Relaxed structures from a DFT study of Al on Si's site at the Si core of the basal 30° Shockley partial in SiC (P63mc)

They can include metastable forms and reference structures, such as a clean host or a free molecule. Learned potentials proposed many of the starting structures, and made any amorphous part.

The defect in the dipole's cell (AlC448Si447, charge -1), relaxed in r2SCAN:
896
Lattice="19.1785 -20.1684 -0.681 18.2296 20.1684 0.7312 0 0 12.3107" pbc="T T T"
Si 11.87 0.265 0.047
Si 20.819 -2.198 0.135
C 15.395 -0.33 0.088
C 17.271 -17.957 0.188
Si 20.835 -17.332 0.193
C 20.888 -15.442 0.247
C 20.897 -5.354 0.242
Si 19.106 -4.728 0.229
C 19.051 -2.834 0.159
C 24.434 -2.799 0.187
Si 15.492 -2.219 0.194
Si 26.216 -2.128 0.203
C 15.554 -15.434 0.282
Si 19.113 -14.809 0.257
C 19.142 -12.913 0.289
C 24.503 -12.927 0.313
Si 15.584 -12.289 0.323
Si 20.926 -12.29 0.29
C 15.594 -10.403 0.324
C 20.933 -10.399 0.302
Si 17.369 -9.772 0.301
Si 22.714 -9.762 0.323
C 17.362 -7.879 0.284
C 22.706 -7.863 0.316
Si 15.583 -7.261 0.298
Si 20.919 -7.243 0.284
C 15.563 -5.375 0.272
Si 13.783 -4.756 0.311
Si 24.475 -4.693 0.28
C 13.742 -2.862 0.276
Si 10.25 -2.318 0.337
C 13.807 -12.903 0.362
C 10.258 -10.389 0.426
C 26.289 -10.404 0.384
Si 12.037 -9.775 0.375
C 12.034 -7.891 0.356
Si 10.254 -7.286 0.417
Si 26.286 -7.208 0.392
C 10.25 -5.413 0.421
C 26.281 -5.3 0.36
Si 28.072 -9.767 0.45
C 28.067 -7.857 0.476
Si 8.48 -4.785 0.495
Si 29.895 -4.698 0.541
C 8.487 -2.906 0.535
C 31.675 -5.353 0.595
C 29.943 -2.81 0.597
Si 4.998 -2.221 0.649
Si 8.668 0.248 0.591
C 3.221 -2.844 0.664
Si 31.752 -2.183 0.686
C 5.075 -0.327 0.747
C 31.891 -0.292 0.821
Si 3.326 0.313 0.775
Si 35.422 0.321 0.833
Si 30.126 0.333 0.906
C 3.426 2.203 0.872
Si 7.051 2.788 0.937
C 8.848 2.115 0.989
C 30.2 2.239 1.019
Si 33.737 2.844 0.957
C 7.091 4.685 0.995
Si 5.304 5.339 0.963
Si 7.112 7.861 1.04
Si 28.463 2.951 1.149
Si 10.699 5.297 1.122
Si 32.015 5.372 1.066
C 10.691 7.211 1.123
C 28.494 4.829 1.157
Si 26.714 5.417 1.243
C 26.709 7.3 1.231
Si 12.474 7.853 1.205
Si 28.489 7.903 1.171
C 12.466 9.753 1.215
Si 24.928 10.399 1.227
C 24.929 12.282 1.222
Si 12.473 12.924 1.247
C 25.002 2.252 1.319
C 12.498 4.684 1.258
C 23.182 4.754 1.323
Si 16.079 5.349 1.328
Si 21.407 5.371 1.343
C 16.053 7.246 1.283
C 21.384 7.265 1.309
Si 17.83 7.876 1.304
Si 23.155 7.897 1.284
C 17.819 9.765 1.292
C 23.15 9.778 1.265
Si 14.25 10.39 1.261
Si 19.598 10.399 1.292
C 14.255 12.289 1.281
C 19.605 12.293 1.299
Si 17.828 12.915 1.307
Si 23.159 12.908 1.269
C 17.854 14.805 1.338
C 23.175 14.792 1.3
Si 16.081 15.439 1.337
Si 21.411 15.431 1.336
C 14.341 2.19 1.423
C 19.706 2.216 1.429
Si 12.526 2.786 1.354
Si 17.921 2.836 1.428
Si 23.233 2.861 1.374
C 17.866 4.726 1.359
C 16.134 17.334 1.398
Si 17.922 17.964 1.415
C 23.341 -0.296 1.525
Si 19.809 0.32 1.536
Si 25.093 0.344 1.459
C 18.006 19.859 1.492
C 18.058 -0.321 1.576
Si 14.453 0.298 1.601
C 19.933 -17.959 1.717
Si 18.166 -17.329 1.735
C 16.393 -2.846 1.732
C 21.728 -2.823 1.695
Si 18.151 -2.21 1.687
Si 23.503 -2.179 1.693
C 12.663 -0.351 1.695
C 18.217 -15.439 1.79
Si 16.445 -14.806 1.82
Si 21.793 -14.815 1.795
C 21.82 -12.916 1.827
Si 18.252 -12.29 1.833
Si 23.607 -12.293 1.849
C 18.261 -10.402 1.839
Si 20.039 -9.768 1.837
C 14.695 -7.88 1.846
C 20.031 -7.872 1.824
Si 18.249 -7.252 1.816
C 18.226 -5.365 1.78
C 23.58 -5.339 1.818
Si 16.442 -4.739 1.793
Si 21.783 -4.717 1.775
C 27.208 -2.72 1.821
Si 12.829 -2.234 1.808
C 16.472 -12.912 1.852
Si 12.924 -12.276 1.912
C 12.929 -10.396 1.905
C 23.61 -10.397 1.868
Si 14.703 -9.772 1.866
Si 25.394 -9.759 1.913
C 25.388 -7.85 1.92
Si 12.914 -7.266 1.883
Si 23.598 -7.231 1.86
C 12.895 -5.379 1.867
Si 11.114 -4.758 1.943
Si 27.191 -4.646 1.906
Si 9.365 -9.775 1.974
C 9.363 -7.898 1.961
Si 7.59 -7.277 2.021
Si 28.965 -7.222 2.033
C 7.598 -5.4 2.045
C 11.068 -2.832 1.951
C 28.976 -5.321 2.051
Si 5.839 -4.75 2.104
Si 7.665 -2.259 2.116
Si 29.071 -2.154 2.147
Si 32.58 -4.72 2.158
C 5.877 -2.856 2.163
C 32.633 -2.824 2.225
Si 2.348 -2.208 2.214
C 7.827 -0.367 2.195
Si 34.43 -2.199 2.264
C 2.422 -0.313 2.292
Si 0.668 0.319 2.313
Si 6.026 0.287 2.276
C 29.373 -0.349 2.444
C 34.526 -0.305 2.361
Si 32.761 0.327 2.393
Al 27.656 0.529 2.421
C 6.126 2.175 2.443
Si 4.344 2.82 2.428
C 32.846 2.22 2.49
C 4.396 4.713 2.486
Si 9.782 2.728 2.619
Si 31.086 2.856 2.558
C 9.792 4.646 2.625
C 31.126 4.751 2.611
Si 8.002 5.31 2.558
C 8.009 7.221 2.584
C 27.615 2.443 2.715
Si 29.367 5.416 2.69
C 29.378 7.299 2.702
Si 9.794 7.85 2.652
C 9.788 9.754 2.679
Si 11.57 10.393 2.745
Si 25.864 2.923 2.828
C 25.818 4.805 2.8
Si 13.397 5.329 2.799
Si 24.055 5.401 2.846
C 13.376 7.23 2.76
C 24.04 7.288 2.821
Si 15.156 7.866 2.81
Si 20.495 7.884 2.846
Si 25.819 7.902 2.777
C 15.145 9.758 2.806
C 20.487 9.771 2.829
C 25.816 9.779 2.758
Si 16.927 10.394 2.828
Si 22.263 10.402 2.809
C 11.57 12.299 2.771
C 16.933 12.291 2.841
C 22.268 12.291 2.81
Si 15.153 12.916 2.829
Si 20.496 12.915 2.838
C 11.608 2.136 2.896
C 22.356 2.229 2.932
C 15.192 4.713 2.868
C 20.527 4.736 2.894
Si 18.748 5.36 2.891
C 18.722 7.255 2.85
C 15.179 14.808 2.861
C 20.518 14.802 2.869
Si 18.749 15.436 2.886
C 18.797 17.33 2.943
C 25.977 -0.281 3.019
Si 22.448 0.332 3.048
C 17.038 2.206 2.976
Si 15.241 2.824 2.951
Si 20.58 2.846 2.954
C 15.404 -0.334 3.132
C 20.696 -0.312 3.094
Si 17.151 0.31 3.09
C 19.048 -2.834 3.24
Si 20.815 -2.199 3.214
C 17.272 -17.956 3.265
Si 20.836 -17.333 3.268
C 20.889 -15.442 3.324
Si 19.113 -14.809 3.334
C 15.564 -5.375 3.346
C 20.895 -5.355 3.321
Si 19.105 -4.729 3.308
C 13.743 -2.867 3.333
C 24.435 -2.806 3.265
Si 15.492 -2.222 3.259
Si 26.22 -2.11 3.28
Si 11.793 0.255 3.296
C 15.554 -15.433 3.359
C 13.808 -12.902 3.44
C 19.142 -12.914 3.366
C 24.5 -12.924 3.39
Si 15.585 -12.289 3.399
Si 20.926 -12.29 3.367
C 15.594 -10.403 3.398
C 20.933 -10.399 3.379
Si 17.37 -9.772 3.378
Si 22.714 -9.763 3.401
C 12.034 -7.891 3.433
C 17.363 -7.879 3.36
C 22.706 -7.864 3.395
Si 15.584 -7.261 3.375
Si 20.919 -7.244 3.362
C 26.281 -5.303 3.435
Si 13.784 -4.758 3.384
Si 24.474 -4.694 3.357
C 10.258 -10.387 3.505
C 26.289 -10.405 3.461
Si 12.038 -9.774 3.45
Si 28.071 -9.767 3.527
Si 10.254 -7.287 3.485
Si 26.286 -7.209 3.468
C 10.248 -5.415 3.491
C 28.067 -7.858 3.553
Si 8.477 -4.791 3.584
Si 29.894 -4.704 3.629
C 8.475 -2.917 3.646
Si 10.23 -2.316 3.597
C 31.675 -5.355 3.674
C 3.221 -2.844 3.736
C 29.941 -2.821 3.702
Si 5 -2.221 3.718
Si 31.747 -2.184 3.774
C 5.084 -0.326 3.791
Si 3.33 0.312 3.832
Si 8.594 0.263 3.84
C 31.883 -0.293 3.938
Si 35.424 0.321 3.912
C 3.429 2.202 3.946
Si 30.114 0.341 3.981
Si 7.037 2.803 4.022
Si 33.738 2.844 4.032
Si 5.3 5.343 4.041
C 8.813 2.139 4.085
C 30.208 2.24 4.104
C 7.083 4.695 4.074
Si 32.017 5.373 4.142
Si 7.112 7.861 4.117
C 10.219 -0.506 4.159
Si 28.473 2.94 4.217
Si 10.701 5.297 4.196
C 10.691 7.211 4.2
Si 28.489 7.906 4.25
C 12.504 4.688 4.33
C 28.495 4.821 4.253
Si 26.715 5.416 4.317
C 26.711 7.299 4.31
Si 12.474 7.853 4.283
C 12.466 9.752 4.293
C 23.15 9.779 4.343
Si 14.25 10.39 4.339
Si 24.928 10.4 4.304
C 24.93 12.283 4.299
Si 12.473 12.923 4.325
Si 23.16 12.909 4.345
C 24.992 2.26 4.392
Si 12.539 2.796 4.426
Si 23.227 2.864 4.448
C 17.865 4.725 4.437
C 23.18 4.756 4.4
Si 16.078 5.348 4.406
Si 21.406 5.372 4.421
C 16.053 7.245 4.361
C 21.384 7.266 4.387
Si 17.829 7.875 4.382
Si 23.155 7.897 4.362
C 17.819 9.765 4.37
Si 19.598 10.399 4.37
C 14.255 12.289 4.359
C 19.605 12.292 4.377
Si 17.828 12.915 4.385
C 17.854 14.804 4.416
C 23.175 14.793 4.373
Si 16.081 15.439 4.415
Si 21.411 15.432 4.411
Si 25.094 0.359 4.498
C 14.358 2.191 4.495
C 19.703 2.215 4.509
Si 17.917 2.835 4.507
C 16.135 17.333 4.475
Si 17.923 17.964 4.493
C 23.341 -0.292 4.601
Si 19.798 0.319 4.616
C 18.007 19.859 4.572
C 18.04 -0.32 4.657
Si 14.538 0.297 4.663
C 19.936 -17.96 4.795
Si 18.168 -17.33 4.813
C 16.382 -2.842 4.812
C 21.728 -2.823 4.773
Si 18.144 -2.209 4.765
Si 23.502 -2.175 4.762
C 12.848 -0.366 4.751
C 18.218 -15.439 4.868
Si 16.446 -14.806 4.898
Si 21.79 -14.811 4.874
C 16.472 -12.911 4.93
C 21.818 -12.914 4.905
Si 18.252 -12.29 4.91
Si 23.606 -12.293 4.928
C 18.26 -10.401 4.916
C 23.611 -10.397 4.947
Si 14.709 -9.776 4.943
Si 20.039 -9.768 4.915
C 14.707 -7.892 4.924
C 20.03 -7.872 4.902
Si 18.247 -7.252 4.894
Si 23.598 -7.231 4.938
C 12.928 -5.418 4.944
C 18.222 -5.364 4.859
C 23.58 -5.34 4.896
Si 16.437 -4.737 4.871
Si 21.784 -4.717 4.853
C 27.194 -2.735 4.899
Si 12.875 -2.261 4.881
Si 12.926 -12.273 4.99
C 12.931 -10.393 4.983
Si 25.395 -9.759 4.991
C 9.366 -7.889 5.04
C 25.388 -7.849 4.997
Si 12.931 -7.286 4.96
Si 11.155 -4.838 5.018
Si 27.187 -4.656 4.982
C 11.168 -3.008 5.02
Si 9.367 -9.771 5.052
Si 7.589 -7.278 5.101
Si 28.964 -7.226 5.112
C 7.591 -5.404 5.125
C 28.971 -5.328 5.131
Si 5.829 -4.756 5.183
Si 32.583 -4.723 5.235
C 5.844 -2.869 5.242
Si 7.603 -2.251 5.198
Si 29.021 -2.149 5.217
C 32.642 -2.83 5.301
Si 2.355 -2.208 5.292
Si 34.435 -2.2 5.341
C 7.616 -0.357 5.295
C 2.441 -0.313 5.368
C 34.538 -0.306 5.44
Si 0.677 0.318 5.391
Si 5.93 0.303 5.367
C 29.165 -0.264 5.502
Si 32.783 0.331 5.468
C 6.102 2.189 5.524
Si 4.334 2.832 5.508
C 32.854 2.222 5.57
Si 31.096 2.861 5.631
C 4.389 4.721 5.564
Si 8.003 5.311 5.635
Si 9.801 2.741 5.687
C 9.798 4.653 5.702
C 31.131 4.754 5.689
C 8.009 7.221 5.662
Si 9.794 7.849 5.73
C 27.593 2.376 5.774
Si 29.376 5.428 5.764
C 13.375 7.228 5.839
C 29.382 7.305 5.78
C 9.788 9.754 5.757
C 25.817 9.781 5.836
Si 11.57 10.393 5.822
C 11.57 12.298 5.849
C 10.245 -0.515 5.9
Si 25.838 2.925 5.896
C 15.19 4.713 5.949
C 25.823 4.799 5.877
Si 13.395 5.326 5.88
Si 24.054 5.399 5.922
C 18.722 7.255 5.928
C 24.043 7.286 5.898
Si 15.155 7.865 5.888
Si 20.496 7.884 5.924
Si 25.82 7.904 5.853
C 15.145 9.758 5.884
C 20.487 9.771 5.907
Si 16.927 10.394 5.906
Si 22.264 10.403 5.887
C 16.933 12.29 5.919
C 22.27 12.293 5.888
Si 15.154 12.915 5.907
Si 20.497 12.915 5.916
C 15.181 14.806 5.938
C 20.519 14.803 5.946
C 11.639 2.154 5.956
C 22.357 2.23 6.011
Si 15.237 2.823 6.032
Si 20.58 2.846 6.032
C 20.528 4.736 5.972
Si 18.748 5.36 5.968
Si 18.751 15.437 5.964
C 18.8 17.331 6.021
C 25.942 -0.285 6.051
Si 22.451 0.334 6.12
Si 27.589 0.554 6.129
C 17.035 2.206 6.059
C 15.395 -0.33 6.244
C 20.7 -0.312 6.172
Si 11.87 0.265 6.203
Si 17.146 0.311 6.188
C 17.274 -17.956 6.344
Si 20.835 -17.332 6.348
C 19.049 -2.834 6.316
C 24.429 -2.802 6.342
Si 15.492 -2.219 6.349
Si 20.816 -2.199 6.291
C 15.556 -15.433 6.438
C 20.889 -15.442 6.402
Si 19.113 -14.809 6.412
C 19.142 -12.913 6.444
Si 20.926 -12.29 6.445
C 17.363 -7.879 6.44
Si 20.919 -7.244 6.44
C 15.563 -5.375 6.427
C 20.896 -5.354 6.399
Si 19.105 -4.729 6.385
Si 24.473 -4.696 6.434
C 13.742 -2.862 6.431
Si 26.208 -2.135 6.352
C 13.809 -12.902 6.518
C 24.502 -12.927 6.468
Si 15.586 -12.288 6.478
C 15.594 -10.403 6.479
C 20.933 -10.399 6.457
C 26.288 -10.405 6.539
Si 12.038 -9.774 6.53
Si 17.37 -9.772 6.457
Si 22.714 -9.762 6.479
C 12.034 -7.891 6.511
C 22.706 -7.863 6.474
Si 15.583 -7.261 6.454
Si 26.285 -7.21 6.547
C 26.28 -5.302 6.515
Si 13.783 -4.756 6.467
Si 10.25 -2.318 6.492
C 10.258 -10.387 6.582
Si 28.071 -9.768 6.606
C 28.066 -7.859 6.632
Si 10.254 -7.286 6.572
C 10.25 -5.413 6.576
Si 8.48 -4.785 6.651
Si 29.894 -4.698 6.697
C 8.487 -2.906 6.69
Si 8.668 0.248 6.746
C 31.674 -5.352 6.75
C 3.221 -2.844 6.82
C 29.941 -2.803 6.756
Si 4.999 -2.221 6.805
Si 31.754 -2.191 6.841
C 5.075 -0.327 6.903
Si 3.326 0.313 6.931
C 31.885 -0.297 6.986
Si 35.426 0.321 6.99
C 3.427 2.203 7.027
Si 30.143 0.344 7.051
C 8.848 2.115 7.144
Si 7.051 2.788 7.092
Si 33.74 2.846 7.112
Si 5.304 5.338 7.118
C 30.205 2.243 7.173
C 7.091 4.685 7.15
Si 32.019 5.374 7.221
Si 7.112 7.861 7.195
Si 28.481 2.971 7.29
C 28.494 4.83 7.317
Si 10.699 5.297 7.277
C 10.691 7.211 7.279
Si 28.49 7.906 7.327
C 12.498 4.684 7.414
Si 26.713 5.418 7.395
C 16.053 7.246 7.439
C 26.71 7.299 7.387
Si 12.474 7.853 7.361
Si 23.156 7.895 7.44
C 12.466 9.752 7.371
C 17.819 9.765 7.447
C 23.15 9.777 7.421
Si 14.25 10.39 7.416
Si 19.598 10.399 7.447
Si 24.928 10.399 7.383
C 14.254 12.29 7.436
C 24.929 12.281 7.378
Si 12.473 12.924 7.402
Si 23.159 12.908 7.425
C 24.998 2.253 7.472
Si 12.526 2.786 7.51
Si 23.225 2.863 7.528
C 17.866 4.726 7.515
C 23.183 4.753 7.478
Si 16.079 5.349 7.484
Si 21.407 5.371 7.499
C 21.385 7.265 7.465
Si 17.83 7.876 7.46
C 19.605 12.292 7.454
Si 17.829 12.915 7.463
C 17.854 14.804 7.493
C 23.175 14.792 7.455
Si 16.082 15.439 7.492
Si 21.411 15.431 7.491
Si 25.075 0.352 7.596
C 14.341 2.19 7.579
C 19.705 2.216 7.586
Si 17.919 2.837 7.584
C 16.136 17.333 7.553
Si 17.924 17.964 7.57
C 18.009 19.859 7.649
C 18.057 -0.322 7.733
C 23.34 -0.297 7.686
Si 19.805 0.32 7.694
Si 18.15 -2.21 7.843
Si 23.502 -2.18 7.847
Si 14.453 0.298 7.757
C 19.934 -17.959 7.873
Si 18.167 -17.329 7.891
C 18.218 -15.439 7.946
C 18.225 -5.365 7.937
Si 16.442 -4.739 7.948
Si 21.783 -4.717 7.932
C 16.393 -2.846 7.888
C 21.728 -2.823 7.852
C 12.663 -0.351 7.85
Si 16.447 -14.805 7.976
Si 21.793 -14.815 7.951
C 16.473 -12.912 8.008
C 21.82 -12.916 7.982
Si 18.252 -12.29 7.988
Si 23.607 -12.293 8.005
C 18.261 -10.401 7.994
C 23.61 -10.397 8.024
Si 14.703 -9.771 8.021
Si 20.039 -9.767 7.993
C 14.695 -7.88 8.002
C 20.031 -7.872 7.98
Si 12.914 -7.266 8.038
Si 18.249 -7.252 7.972
Si 23.598 -7.229 8.017
C 12.895 -5.379 8.022
C 23.581 -5.335 7.976
C 27.207 -2.722 7.973
Si 12.829 -2.234 7.963
Si 12.925 -12.275 8.067
C 12.929 -10.396 8.06
Si 9.365 -9.774 8.13
Si 25.394 -9.759 8.069
C 9.363 -7.897 8.117
C 25.388 -7.849 8.076
Si 11.114 -4.758 8.099
Si 27.191 -4.652 8.059
C 11.067 -2.832 8.106
Si 7.59 -7.276 8.177
Si 28.965 -7.223 8.188
C 7.598 -5.4 8.2
C 28.976 -5.32 8.205
Si 5.839 -4.75 8.26
Si 32.581 -4.721 8.313
C 5.877 -2.856 8.318
Si 7.665 -2.259 8.272
Si 29.054 -2.158 8.295
C 7.828 -0.367 8.35
C 32.636 -2.826 8.379
Si 2.349 -2.208 8.37
Si 34.433 -2.2 8.418
C 2.423 -0.313 8.447
Si 6.026 0.288 8.431
C 34.528 -0.306 8.515
Si 0.67 0.319 8.469
Si 27.639 0.55 8.496
C 29.281 -0.293 8.595
Si 32.766 0.329 8.55
C 6.127 2.175 8.599
C 32.849 2.221 8.645
Si 4.344 2.82 8.583
C 4.396 4.713 8.641
Si 31.092 2.86 8.716
Si 8.002 5.31 8.714
C 8.009 7.221 8.739
Si 9.782 2.728 8.775
C 9.792 4.646 8.78
C 31.129 4.752 8.765
Si 29.372 5.42 8.847
Si 9.794 7.85 8.808
C 9.788 9.754 8.834
C 27.623 2.37 8.852
C 13.376 7.23 8.915
C 29.379 7.3 8.857
Si 25.82 7.902 8.932
C 25.816 9.778 8.913
Si 11.57 10.393 8.9
C 11.57 12.299 8.926
Si 25.855 2.915 8.981
C 15.192 4.713 9.023
C 20.528 4.736 9.05
C 25.83 4.791 8.953
Si 13.397 5.329 8.955
Si 18.748 5.36 9.046
Si 24.058 5.395 9.001
C 18.722 7.255 9.005
C 24.044 7.282 8.976
Si 15.156 7.866 8.966
Si 20.496 7.883 9.001
C 15.145 9.758 8.961
C 20.487 9.771 8.985
Si 16.927 10.394 8.984
Si 22.264 10.402 8.964
C 16.933 12.291 8.997
C 22.269 12.291 8.966
Si 15.153 12.916 8.985
Si 20.496 12.915 8.994
C 15.18 14.807 9.016
C 20.518 14.802 9.024
Si 18.75 15.436 9.042
C 26.058 -0.246 9.146
C 11.608 2.136 9.052
C 17.037 2.206 9.132
C 22.355 2.23 9.088
Si 15.241 2.824 9.106
Si 20.579 2.847 9.11
C 18.798 17.33 9.099
Si 17.15 0.31 9.246
Si 22.449 0.335 9.207
C 15.403 -0.334 9.288
C 20.699 -0.311 9.251
C 17.272 -17.956 9.42
Si 20.837 -17.333 9.424
C 19.049 -2.834 9.396
C 24.449 -2.787 9.419
Si 15.492 -2.222 9.414
Si 20.816 -2.198 9.371
Si 26.24 -2.114 9.44
C 15.555 -15.433 9.514
C 20.889 -15.442 9.48
Si 19.114 -14.809 9.49
C 19.142 -12.913 9.522
C 24.5 -12.924 9.546
Si 20.926 -12.29 9.523
C 20.933 -10.399 9.535
Si 17.37 -9.772 9.533
C 17.363 -7.879 9.516
Si 15.584 -7.261 9.531
Si 20.919 -7.243 9.518
C 15.563 -5.376 9.502
C 20.896 -5.354 9.478
Si 13.784 -4.758 9.539
Si 19.105 -4.728 9.464
Si 24.48 -4.687 9.512
C 13.743 -2.867 9.488
Si 11.793 0.255 9.451
C 13.808 -12.903 9.595
Si 15.585 -12.289 9.554
C 15.594 -10.403 9.554
C 26.289 -10.404 9.617
Si 12.037 -9.775 9.606
Si 22.715 -9.763 9.556
C 12.034 -7.892 9.588
C 22.706 -7.863 9.551
Si 10.254 -7.287 9.64
Si 26.286 -7.209 9.624
C 10.248 -5.415 9.647
C 26.283 -5.3 9.591
C 10.257 -10.388 9.659
Si 28.071 -9.767 9.683
C 28.067 -7.857 9.708
Si 8.477 -4.791 9.739
C 31.674 -5.352 9.828
Si 29.894 -4.699 9.779
C 8.475 -2.916 9.801
C 29.94 -2.807 9.843
Si 10.23 -2.316 9.753
C 3.222 -2.844 9.891
Si 5 -2.221 9.874
Si 31.75 -2.186 9.925
C 5.084 -0.326 9.946
Si 3.33 0.312 9.988
Si 8.594 0.263 9.996
C 31.871 -0.293 10.077
Si 30.11 0.349 10.147
Si 35.426 0.321 10.066
C 3.429 2.202 10.102
C 8.813 2.139 10.24
Si 7.037 2.803 10.177
Si 33.739 2.846 10.19
C 7.083 4.695 10.23
Si 5.3 5.343 10.197
C 10.219 -0.506 10.314
C 30.208 2.241 10.256
Si 32.018 5.373 10.3
Si 7.112 7.861 10.273
Si 28.474 2.931 10.377
C 28.491 4.809 10.394
Si 10.701 5.297 10.352
C 10.692 7.211 10.355
Si 12.474 7.853 10.438
Si 28.489 7.906 10.405
C 12.466 9.752 10.448
C 24.997 2.26 10.545
C 12.504 4.688 10.485
Si 26.716 5.412 10.475
C 16.053 7.245 10.517
C 21.385 7.265 10.542
C 26.711 7.296 10.464
Si 17.829 7.875 10.537
Si 23.156 7.895 10.517
C 17.819 9.765 10.525
C 23.151 9.777 10.498
Si 14.25 10.39 10.494
Si 19.598 10.398 10.525
Si 24.928 10.399 10.46
C 14.254 12.29 10.514
C 19.605 12.292 10.532
C 24.93 12.283 10.454
Si 12.473 12.924 10.48
Si 17.828 12.915 10.54
Si 23.16 12.909 10.5
C 23.175 14.793 10.528
Si 12.539 2.796 10.581
Si 23.228 2.863 10.604
C 17.865 4.725 10.593
C 23.183 4.754 10.555
Si 16.078 5.348 10.561
Si 21.408 5.372 10.576
C 17.854 14.804 10.571
Si 16.082 15.439 10.57
Si 21.411 15.432 10.566
C 16.136 17.333 10.63
Si 17.923 17.964 10.648
C 23.365 -0.287 10.745
Si 25.125 0.367 10.664
C 14.358 2.191 10.651
C 19.704 2.215 10.664
Si 17.918 2.835 10.662
C 18.008 19.859 10.726
C 18.04 -0.32 10.812
Si 14.538 0.297 10.819
Si 19.799 0.319 10.772
C 21.735 -2.819 10.927
Si 18.144 -2.209 10.921
Si 23.511 -2.17 10.921
C 12.848 -0.366 10.907
C 19.935 -17.96 10.95
Si 18.167 -17.33 10.969
C 18.217 -15.439 11.024
Si 21.79 -14.811 11.029
Si 18.247 -7.252 11.049
C 18.222 -5.364 11.014
C 23.583 -5.335 11.05
Si 16.437 -4.737 11.026
Si 21.786 -4.714 11.008
C 16.382 -2.842 10.967
Si 12.874 -2.261 11.037
Si 16.446 -14.806 11.054
C 16.472 -12.912 11.086
C 21.818 -12.914 11.06
Si 12.924 -12.275 11.144
Si 18.252 -12.29 11.066
Si 23.607 -12.293 11.083
C 12.93 -10.395 11.138
C 18.26 -10.401 11.072
C 23.611 -10.397 11.102
Si 14.708 -9.777 11.099
Si 20.039 -9.768 11.071
Si 25.395 -9.758 11.146
C 14.706 -7.893 11.079
C 20.03 -7.872 11.058
Si 12.931 -7.286 11.116
Si 23.599 -7.228 11.093
C 12.928 -5.418 11.1
Si 27.19 -4.654 11.139
C 27.201 -2.732 11.054
Si 9.367 -9.771 11.208
C 9.366 -7.89 11.195
C 25.389 -7.848 11.153
Si 11.155 -4.838 11.173
C 11.168 -3.008 11.175
Si 7.589 -7.278 11.256
Si 28.965 -7.224 11.266
C 7.591 -5.405 11.28
C 28.974 -5.325 11.283
Si 5.829 -4.756 11.338
Si 32.583 -4.721 11.39
C 5.844 -2.869 11.397
Si 7.603 -2.251 11.354
Si 2.355 -2.208 11.447
Si 29.029 -2.144 11.374
C 32.64 -2.828 11.455
Si 34.434 -2.199 11.495
C 7.616 -0.357 11.45
C 2.441 -0.313 11.523
Si 0.676 0.318 11.546
Si 5.93 0.303 11.523
C 29.185 -0.271 11.64
C 34.535 -0.305 11.589
Si 32.777 0.331 11.62
C 6.102 2.189 11.679
C 32.85 2.222 11.722
Si 4.334 2.832 11.663
C 4.389 4.721 11.719
Si 9.801 2.741 11.842
Si 31.091 2.858 11.795
C 31.128 4.752 11.843
Si 8.004 5.311 11.791
C 8.009 7.222 11.817
C 27.592 2.387 11.912
C 9.798 4.653 11.857
Si 29.371 5.419 11.919
C 29.38 7.3 11.93
Si 9.794 7.849 11.885
C 9.788 9.754 11.912
C 25.822 4.8 12.033
Si 13.395 5.326 12.036
C 13.375 7.228 11.994
Si 15.155 7.865 12.044
Si 25.82 7.903 12.01
C 15.145 9.758 12.039
C 25.817 9.78 11.99
Si 11.57 10.393 11.978
Si 22.264 10.403 12.042
C 11.571 12.299 12.004
C 22.269 12.293 12.043
C 10.245 -0.515 12.056
C 11.639 2.154 12.111
Si 25.843 2.924 12.055
C 15.19 4.713 12.104
C 20.529 4.736 12.127
Si 18.749 5.36 12.123
Si 24.055 5.399 12.08
C 18.722 7.255 12.083
C 24.042 7.286 12.054
Si 20.496 7.884 12.079
C 20.487 9.771 12.062
Si 16.927 10.394 12.061
C 16.933 12.29 12.074
Si 15.154 12.916 12.062
Si 20.497 12.915 12.071
C 15.181 14.806 12.093
C 20.519 14.803 12.102
Si 18.751 15.437 12.119
C 25.958 -0.284 12.207
C 17.035 2.206 12.214
C 22.361 2.23 12.165
Si 15.237 2.823 12.187
Si 20.583 2.846 12.187
C 18.8 17.331 12.177
C 20.706 -0.311 12.322
Si 17.146 0.311 12.343
Si 22.462 0.334 12.274
Si 27.621 0.563 12.294
